Relaxed surfaces of ZnSiSb2 (I-42d)

Miller indices refer to the conventional cell with roughly a = 6.1 Å, c = 11.9 Å. A slab's termination, or an adsorbate's site, needn't be the most stable one. Unless it was free, the lattice is the bulk crystal's, which may come from another functional.

A (116) slab (24 Sb, 12 Si and 12 Zn atoms), relaxed in r2SCAN with the first 16 atoms held:
48
Lattice="8.5773 0 0 0 14.1847 0 0 0 23.7689" pbc="T T F"
Si 2.144 1.827 10.752
Zn 6.433 1.827 10.752
Si 0 8.92 10.752
Zn 4.289 8.92 10.752
Sb 2.165 4.383 11.212
Sb 6.413 4.419 11.195
Sb 4.309 11.512 11.195
Sb 8.557 11.475 11.212
Zn 0 5.03 12.557
Si 4.289 5.03 12.557
Zn 2.144 12.122 12.557
Si 6.433 12.122 12.557
Sb 2.124 0.529 13
Sb 6.453 0.493 13.017
Sb 0.02 7.622 13
Sb 4.268 7.585 13.017
Sb 4.397 5.441 7.249
Sb 6.324 12.533 7.249
Sb 8.495 5.268 7.444
Sb 2.227 12.36 7.444
Si 1 3.063 7.804
Zn 3.447 3.101 7.758
Si 1.145 10.155 7.804
Zn 7.274 10.193 7.758
Zn 2.276 5.684 8.809
Zn 8.446 12.777 8.809
Si 6.361 5.664 8.891
Si 4.361 12.756 8.891
Sb 4.276 1.159 9.389
Sb 0.025 1.253 9.379
Sb 2.12 8.345 9.379
Sb 6.445 8.251 9.389
Si 0.043 0.986 14.409
Zn 4.29 1.072 14.421
Si 2.102 8.078 14.409
Zn 6.432 8.164 14.421
Sb 0.2 3.546 14.79
Sb 1.945 10.638 14.79
Sb 4.467 3.764 14.869
Sb 6.255 10.856 14.869
Si 6.745 4.737 15.628
Si 3.976 11.83 15.628
Zn 2.269 4.865 15.782
Zn 8.452 11.957 15.782
Sb 7.185 6.944 16.714
Sb 3.537 14.037 16.714
Sb 0.624 0.02 16.777
Sb 1.52 7.113 16.777
